Relaxed crystal structures

Ca7LaN3 (P3m1), relaxed in optB86b-vdW:
{"group": "P3m1", "cell": {"a": 7.243, "c": 6.297}, "sites": [["Ca", "1a", 0, 0, 0], ["Ca", "3d", 0.4932, 0.5068, 0.0126], ["Ca", "3d", 0.8417, 0.1583, 0.5709], ["La", "1b", "1/3", "2/3", 0.5775], ["N", "3d", 0.1702, 0.8298, 0.7811]]}

La3Ta2N6 (I4/mmm), relaxed in optB86b-vdW:
{"group": "I4/mmm", "cell": {"a": 4.065, "c": 20.074}, "sites": [["La", "2a", 0, 0, 0], ["La", "4e", 0, 0, 0.1804], ["Ta", "4e", 0, 0, 0.3996], ["N", "4e", 0, 0, 0.3023], ["N", "8g", 0, 0.5, 0.085]]}

La3B2N4 (Immm), relaxed in optB86b-vdW:
{"group": "Immm", "cell": {"a": 3.607, "b": 6.402, "c": 10.965}, "sites": [["La", "2a", 0, 0, 0], ["La", "4j", 0.5, 0, 0.2987], ["B", "4h", 0, 0.1417, 0.5], ["N", "8l", 0, 0.2552, 0.3823]]}

La2MgN2 (I4/mmm), relaxed in optB86b-vdW:
{"group": "I4/mmm", "cell": {"a": 3.749, "c": 13.654}, "sites": [["La", "4e", 0, 0, 0.3409], ["Mg", "2a", 0, 0, 0], ["N", "4e", 0, 0, 0.162]]}

La2N (R-3m), relaxed in optB86b-vdW:
{"group": "R-3m", "cell": {"a": 3.653, "c": 19.932}, "sites": [["La", "6c", 0, 0, 0.2625], ["N", "3a", 0, 0, 0]]}

La2N (R-3m), relaxed in LDA:
{"group": "R-3m", "cell": {"a": 3.585, "c": 19.869}, "sites": [["La", "6c", 0, 0, 0.2633], ["N", "3a", 0, 0, 0]]}

La3Nb2N6 (I4/mmm), relaxed in optB86b-vdW:
{"group": "I4/mmm", "cell": {"a": 4.068, "c": 20.043}, "sites": [["La", "2a", 0, 0, 0], ["La", "4e", 0, 0, 0.1796], ["Nb", "4e", 0, 0, 0.3991], ["N", "4e", 0, 0, 0.3017], ["N", "8g", 0, 0.5, 0.0845]]}

Ca2La3N4 (C2/m), relaxed in optB86b-vdW:
{"group": "C2/m", "cell": {"a": 12.398, "b": 3.699, "c": 9.08, "beta": 122.3}, "sites": [["Ca", "4i", 0.3801, 0, 0.6135], ["La", "2a", 0, 0, 0], ["La", "4i", 0.1981, 0, 0.7993], ["N", "4i", 0.2057, 0, 0.3009], ["N", "4i", 0.3905, 0, 0.0869]]}

La4B2N5 (C2/m), relaxed in optB86b-vdW:
{"group": "C2/m", "cell": {"a": 12.595, "b": 3.659, "c": 9.142, "beta": 129.52}, "sites": [["La", "4i", 0.0763, 0, 0.3429], ["La", "4i", 0.3117, 0, 0.8847], ["B", "4i", 0.4117, 0, 0.3904], ["N", "2a", 0, 0, 0], ["N", "4i", 0.2989, 0, 0.4001], ["N", "4i", 0.3825, 0, 0.205]]}

La2BiN (P4/nmm), relaxed in optB86b-vdW:
{"group": "P4/nmm", "origin": 2, "cell": {"a": 4.801, "c": 9.452}, "sites": [["La", "2a", 0.75, 0.25, 0], ["La", "2c", 0.25, 0.25, 0.3277], ["Bi", "2c", 0.25, 0.25, 0.7001], ["N", "2c", 0.25, 0.25, 0.0882]]}

LaThN2 (R-3m), relaxed in optB86b-vdW:
{"group": "R-3m", "cell": {"a": 3.685, "c": 18.085}, "sites": [["La", "3a", 0, 0, 0], ["Th", "3b", 0, 0, 0.5], ["N", "6c", 0, 0, 0.2423]]}

La4ZrN4 (R-3m), relaxed in optB86b-vdW:
{"group": "R-3m", "cell": {"a": 3.516, "c": 46.962}, "sites": [["La", "6c", 0, 0, 0.2085], ["La", "6c", 0, 0, 0.3939], ["Zr", "3a", 0, 0, 0], ["N", "6c", 0, 0, 0.0964], ["N", "6c", 0, 0, 0.3082]]}

LaReN3 (R-3c), relaxed in optB86b-vdW:
{"group": "R-3c", "cell": {"a": 5.584, "c": 13.601}, "sites": [["La", "6a", 0, 0, 0.25], ["Re", "6b", 0, 0, 0], ["N", "18e", 0.4661, 0, 0.25]]}

LaTh4N5 (I4/m), relaxed in optB86b-vdW:
{"group": "I4/m", "cell": {"a": 8.182, "c": 5.174}, "sites": [["La", "2a", 0, 0, 0], ["Th", "8h", 0.2009, 0.3988, 0], ["N", "2b", 0, 0, 0.5], ["N", "8h", 0.1024, 0.6895, 0]]}

Ca2La3N4 (C2/m), relaxed in LDA:
{"group": "C2/m", "cell": {"a": 12.26, "b": 3.649, "c": 8.965, "beta": 122.41}, "sites": [["Ca", "4i", 0.3792, 0, 0.6138], ["La", "2a", 0, 0, 0], ["La", "4i", 0.1973, 0, 0.7985], ["N", "4i", 0.2056, 0, 0.3016], ["N", "4i", 0.3888, 0, 0.085]]}
